Relaxed structures: Fm-3m LaP(100) on Pm-3m SrTiO3(100)

4 cells of LaP(100) on 5 of SrTiO3(100), with [01-1] along [012]; the film is strained by +2.0% and +2.0% in the plane and −0.2% along its normal. The learned potential PET-MAD placed the film on the substrate, for up to three pairs of terminations. DFT then relaxed up to 6 Å on each side of the interface, with the rest of the substrate held and the rest of the film rigid, and the same atoms of each slab alone.

The interface (32 La, 75 O, 32 P, 25 Sr and 25 Ti atoms), relaxed in r2SCAN+rVV10:
189
Lattice="3.902 7.804 0 -7.804 3.902 0 0 0 56" pbc="T T F"
O -1.954 1.948 7.459
O -5.856 5.85 7.459
O -1.954 5.85 7.459
O 1.948 5.85 7.459
O -1.954 9.752 7.459
Sr -7.8 3.904 7.667
Sr -3.898 3.904 7.667
Sr 0.004 3.904 7.667
Sr -3.898 7.806 7.667
Sr 0.004 7.806 7.667
O -0.001 1.949 9.405
Ti -1.95 1.952 9.359
O -5.854 3.9 9.404
O -1.952 3.9 9.404
O 1.95 3.9 9.404
Ti -5.852 5.854 9.359
O -3.903 5.851 9.405
Ti -1.95 5.854 9.359
O -0.001 5.851 9.405
Ti 1.952 5.854 9.359
O -1.952 7.802 9.404
O 1.95 7.802 9.404
O -3.903 9.753 9.405
Ti -1.95 9.756 9.359
O -0.001 9.753 9.405
O -1.952 1.949 11.37
Sr -7.802 3.903 11.412
Sr -3.9 3.903 11.412
Sr 0.002 3.903 11.412
O -5.854 5.851 11.37
O -1.952 5.851 11.37
O 1.95 5.851 11.37
Sr -3.9 7.805 11.412
Sr 0.002 7.805 11.412
O -1.952 9.753 11.37
O -3.902 1.951 13.305
Ti -1.951 1.951 13.305
O 0 1.951 13.305
O -5.853 3.902 13.305
O -1.951 3.902 13.305
O 1.951 3.902 13.305
Ti -5.853 5.853 13.305
O -3.902 5.853 13.305
Ti -1.951 5.853 13.305
O 0 5.853 13.305
Ti 1.951 5.853 13.305
O -1.951 7.804 13.305
O 1.951 7.804 13.305
O -3.902 9.755 13.305
Ti -1.951 9.755 13.305
Sr 0 0 15.256
O -1.951 1.951 15.256
Sr -3.902 3.902 15.256
Sr 0 3.902 15.256
O -5.853 5.853 15.256
O -1.951 5.853 15.256
O 1.951 5.853 15.256
Sr -3.902 7.804 15.256
Sr 0 7.804 15.256
O -1.951 9.755 15.256
O -3.902 1.951 17.207
Ti -1.951 1.951 17.207
O 0 1.951 17.207
O -5.853 3.902 17.207
O -1.951 3.902 17.207
O 1.951 3.902 17.207
Ti -5.853 5.853 17.207
O -3.902 5.853 17.207
Ti -1.951 5.853 17.207
O 0 5.853 17.207
Ti 1.951 5.853 17.207
O -1.951 7.804 17.207
O 1.951 7.804 17.207
O -3.902 9.755 17.207
Ti -1.951 9.755 17.207
Sr 0 0 19.158
O -1.951 1.951 19.158
Sr -3.902 3.902 19.158
Sr 0 3.902 19.158
O -5.853 5.853 19.158
O -1.951 5.853 19.158
O 1.951 5.853 19.158
Sr -3.902 7.804 19.158
Sr 0 7.804 19.158
O -1.951 9.755 19.158
O -0.008 5.834 21.035
O -1.957 7.81 21.038
O -3.888 1.951 21.055
Ti -1.987 1.968 21.087
O 0 1.964 21.121
O -5.869 3.888 21.116
Ti -5.868 5.85 21.134
O -3.888 5.826 21.127
Ti -1.941 5.853 21.065
Ti 1.942 5.881 21.077
O -5.829 7.802 21.132
O 1.964 7.787 21.052
Ti -1.976 9.736 21.074
O -1.944 3.898 21.196
O -3.902 9.748 21.196
O -1.877 6.072 23.043
O -1.75 9.696 23.042
Sr 0.014 0.132 23.099
O -1.983 1.74 23.054
Sr -4.064 3.942 23.122
Sr 0.12 3.868 23.074
O -5.851 5.827 23.106
O 1.722 5.899 23.056
Sr -3.967 7.653 23.092
Sr 0.002 7.836 23.119
O -1.943 3.909 24.431
O -3.933 9.721 24.43
Ti -1.882 5.764 24.838
Ti -2.143 9.675 24.839
Ti -2.059 2.131 24.878
Ti 2.027 5.958 24.875
O -0.046 1.92 25.149
O -3.874 2.014 25.124
O -2.02 7.795 25.135
O 2.029 7.775 25.144
O -5.868 3.763 25.155
O 1.942 3.902 25.154
O 0.014 5.746 25.163
O -3.79 5.823 25.16
Ti -5.929 5.888 25.295
La -0.961 0.743 27.517
La -4.723 2.917 27.493
P -1.96 3.747 27.525
La 0.765 4.756 27.517
La -3.031 6.964 27.493
P -3.994 9.686 27.521
P -5.876 5.788 27.712
P -0.047 7.747 27.797
P -4.917 2.869 30.547
P -2.995 6.754 30.544
P -0.995 0.88 30.559
La -1.998 3.816 30.561
P 0.916 4.773 30.556
La -5.897 5.769 30.618
La -0.051 7.722 30.595
La -3.951 9.677 30.562
La -1.023 0.891 33.574
La -4.925 2.842 33.574
P -1.998 3.817 33.574
La 0.928 4.793 33.574
P -5.901 5.768 33.574
La -2.974 6.744 33.574
P -0.048 7.719 33.574
P -3.949 9.67 33.574
P -1.023 0.891 36.592
P -4.925 2.842 36.592
La -1.998 3.817 36.592
P 0.928 4.793 36.592
La -5.901 5.768 36.592
P -2.974 6.744 36.592
La -0.048 7.719 36.592
La -3.949 9.67 36.592
La -1.023 0.891 39.609
La -4.925 2.842 39.609
P -1.998 3.817 39.609
La 0.928 4.793 39.609
P -5.901 5.768 39.609
La -2.974 6.744 39.609
P -0.048 7.719 39.609
P -3.949 9.67 39.609
P -1.023 0.891 42.627
P -4.925 2.842 42.627
La -1.998 3.817 42.627
P 0.928 4.793 42.627
La -5.901 5.768 42.627
P -2.974 6.744 42.627
La -0.048 7.719 42.627
La -3.949 9.67 42.627
La -1.02 0.898 45.6
La -4.922 2.849 45.6
P -2.005 3.823 45.621
La 0.931 4.8 45.6
P -5.907 5.774 45.621
La -2.971 6.751 45.6
P -0.054 7.725 45.621
P -3.956 9.676 45.621
La -1.996 3.828 48.512
La -5.898 5.779 48.512
La -0.045 7.73 48.512
La -3.947 9.681 48.512
P -1.024 0.899 48.577
P -4.926 2.85 48.577
P 0.927 4.801 48.577
P -2.975 6.752 48.577

The strained slab of Fm-3m LaP(100) alone (32 La and 32 P atoms), relaxed in r2SCAN+rVV10:
64
Lattice="3.902 7.804 0 -7.804 3.902 0 0 0 34.56" pbc="T T F"
La -1.054 0.849 6.826
La -4.955 2.8 6.826
P -2.03 3.776 6.793
La 0.897 4.751 6.826
P -5.932 5.727 6.793
La -3.005 6.702 6.826
P -0.079 7.678 6.793
P -3.981 9.629 6.793
P -1.054 0.848 9.743
P -4.956 2.799 9.743
La -2.029 3.774 9.743
P 0.897 4.75 9.743
La -5.931 5.725 9.742
P -3.005 6.701 9.743
La -0.078 7.676 9.743
La -3.98 9.627 9.743
La -1.054 0.844 12.754
La -4.956 2.795 12.754
P -2.029 3.771 12.754
La 0.897 4.746 12.754
P -5.931 5.722 12.754
La -3.005 6.697 12.754
P -0.078 7.673 12.754
P -3.98 9.624 12.754
P -1.054 0.844 15.771
P -4.956 2.795 15.771
La -2.029 3.771 15.771
P 0.897 4.746 15.771
La -5.931 5.722 15.771
P -3.005 6.697 15.771
La -0.078 7.673 15.771
La -3.98 9.624 15.771
La -1.054 0.844 18.789
La -4.956 2.795 18.789
P -2.029 3.771 18.789
La 0.897 4.746 18.789
P -5.931 5.722 18.789
La -3.005 6.697 18.789
P -0.078 7.673 18.789
P -3.98 9.624 18.789
P -1.054 0.844 21.807
P -4.956 2.795 21.807
La -2.029 3.771 21.807
P 0.897 4.746 21.807
La -5.931 5.722 21.807
P -3.005 6.697 21.807
La -0.078 7.673 21.807
La -3.98 9.624 21.807
La -1.05 0.852 24.78
La -4.952 2.803 24.78
P -2.036 3.776 24.801
La 0.9 4.754 24.78
P -5.938 5.728 24.801
La -3.002 6.705 24.78
P -0.085 7.678 24.801
P -3.987 9.63 24.801
La -2.027 3.781 27.692
La -5.929 5.732 27.692
La -0.076 7.683 27.692
La -3.978 9.634 27.692
P -1.054 0.853 27.757
P -4.956 2.804 27.757
P 0.897 4.755 27.757
P -3.005 6.706 27.757

The interface (32 La, 75 O, 32 P, 25 Sr and 25 Ti atoms), relaxed in r2SCAN+rVV10:
189
Lattice="3.902 7.804 0 -7.804 3.902 0 0 0 56" pbc="T T F"
O -3.856 1.979 7.323
O 0.046 1.979 7.323
O -5.815 3.936 7.317
O -1.913 3.936 7.317
O -3.856 5.881 7.323
O 0.046 5.881 7.323
O -5.815 7.838 7.317
O -1.913 7.838 7.317
O 1.989 7.838 7.317
O -3.856 9.783 7.323
Ti -2.012 1.905 7.411
Ti -5.914 5.807 7.411
Ti -2.012 5.807 7.411
Ti 1.89 5.807 7.411
Ti -2.012 9.709 7.411
Sr -3.937 3.886 9.151
Sr -0.035 3.886 9.151
Sr -3.937 7.788 9.151
Sr -0.035 7.788 9.151
Sr 3.867 7.788 9.151
O -1.932 1.957 9.252
O -5.834 5.859 9.252
O -1.932 5.859 9.252
O 1.97 5.859 9.252
O -1.932 9.761 9.252
Ti -1.994 1.948 11.219
O -3.88 1.952 11.202
O 0.022 1.952 11.202
O -5.825 3.902 11.203
O -1.923 3.902 11.203
Ti -5.896 5.85 11.219
Ti -1.994 5.85 11.219
Ti 1.908 5.85 11.219
O -3.88 5.854 11.202
O 0.022 5.854 11.202
O -5.825 7.804 11.203
O -1.923 7.804 11.203
O 1.979 7.804 11.203
O -3.88 9.755 11.202
Ti -1.994 9.752 11.219
Sr 0 0 13.141
O -1.951 1.951 13.141
Sr -3.902 3.902 13.141
Sr 0 3.902 13.141
O -5.853 5.853 13.141
O -1.951 5.853 13.141
O 1.951 5.853 13.141
Sr -3.902 7.804 13.141
Sr 0 7.804 13.141
O -1.951 9.755 13.141
O -3.902 1.951 15.092
Ti -1.951 1.951 15.092
O 0 1.951 15.092
O -5.853 3.902 15.092
O -1.951 3.902 15.092
O 1.951 3.902 15.092
Ti -5.853 5.853 15.092
O -3.902 5.853 15.092
Ti -1.951 5.853 15.092
O 0 5.853 15.092
Ti 1.951 5.853 15.092
O -1.951 7.804 15.092
O 1.951 7.804 15.092
O -3.902 9.755 15.092
Ti -1.951 9.755 15.092
Sr 0 0 17.043
O -1.951 1.951 17.043
Sr -3.902 3.902 17.043
Sr 0 3.902 17.043
O -5.853 5.853 17.043
O -1.951 5.853 17.043
O 1.951 5.853 17.043
Sr -3.902 7.804 17.043
Sr 0 7.804 17.043
O -1.951 9.755 17.043
O -3.902 1.951 18.994
Ti -1.951 1.951 18.994
O 0 1.951 18.994
O -5.853 3.902 18.994
O -1.951 3.902 18.994
O 1.951 3.902 18.994
Ti -5.853 5.853 18.994
O -3.902 5.853 18.994
Ti -1.951 5.853 18.994
O 0 5.853 18.994
Ti 1.951 5.853 18.994
O -1.951 7.804 18.994
O 1.951 7.804 18.994
O -3.902 9.755 18.994
Ti -1.951 9.755 18.994
Sr -3.912 3.916 20.899
Sr 0 3.906 20.91
O -1.932 5.826 20.913
O -5.867 5.896 20.899
Sr -3.896 7.791 20.905
Sr -0.045 7.81 20.905
O -1.954 9.746 20.909
Sr -3.871 11.689 20.896
O -1.947 1.935 20.986
O 1.96 5.867 20.993
O -5.867 3.872 22.723
O -3.901 5.854 22.796
O -1.937 7.845 22.789
Ti -1.918 1.93 22.904
O 0.004 1.937 22.86
Ti -5.859 5.79 22.91
Ti -1.963 5.911 22.946
O -0.012 5.866 22.875
Ti 1.895 5.856 22.932
O -3.837 1.965 22.958
O -1.922 3.893 23
O 1.918 3.903 22.967
O 1.957 7.795 23.014
O -3.947 9.725 23.02
Ti -1.958 9.757 22.96
Sr -3.795 3.94 24.648
Sr -0.012 3.865 24.663
O -5.776 5.615 24.736
Sr -4.069 7.744 24.665
Sr -0.05 7.884 24.723
Sr -3.838 11.627 24.713
O -2.054 6.106 24.774
O -1.867 9.857 24.794
O -1.673 1.909 25.093
O 1.663 5.806 25.067
La -1.239 1.878 27.521
La 1.208 5.728 27.532
P -2.096 4.66 27.708
P -5.777 6.808 27.701
P -0.069 8.608 27.785
P -3.871 10.635 27.762
La -5.009 3.804 27.932
La -2.843 7.588 27.941
P -1.008 1.822 30.7
P -4.917 3.779 30.748
La -1.925 4.706 30.706
P 0.968 5.721 30.698
La -5.921 6.733 30.699
La 0.025 8.619 30.738
La -3.964 10.623 30.733
P -2.932 7.654 30.753
La -0.995 1.816 33.728
La -4.897 3.767 33.728
P -1.971 4.743 33.728
La 0.956 5.718 33.728
P -5.873 6.694 33.728
La -2.946 7.669 33.728
P -0.02 8.645 33.728
P -3.922 10.596 33.728
P -0.995 1.816 36.746
P -4.897 3.767 36.746
La -1.971 4.743 36.746
P 0.956 5.718 36.746
La -5.873 6.694 36.746
P -2.946 7.669 36.746
La -0.02 8.645 36.746
La -3.922 10.596 36.746
La -0.995 1.816 39.764
La -4.897 3.767 39.764
P -1.971 4.743 39.764
La 0.956 5.718 39.764
P -5.873 6.694 39.764
La -2.946 7.669 39.764
P -0.02 8.645 39.764
P -3.922 10.596 39.764
P -0.995 1.816 42.782
P -4.897 3.767 42.782
La -1.971 4.743 42.782
P 0.956 5.718 42.782
La -5.873 6.694 42.782
P -2.946 7.669 42.782
La -0.02 8.645 42.782
La -3.922 10.596 42.782
La -0.992 1.824 45.755
La -4.894 3.775 45.755
P -1.977 4.748 45.775
La 0.959 5.726 45.755
P -5.879 6.699 45.775
La -2.943 7.677 45.755
P -0.026 8.65 45.775
P -3.928 10.601 45.775
P -0.996 1.825 48.732
P -4.898 3.776 48.732
La -1.968 4.753 48.667
P 0.955 5.727 48.732
La -5.87 6.704 48.667
P -2.947 7.678 48.732
La -0.017 8.655 48.667
La -3.919 10.606 48.667
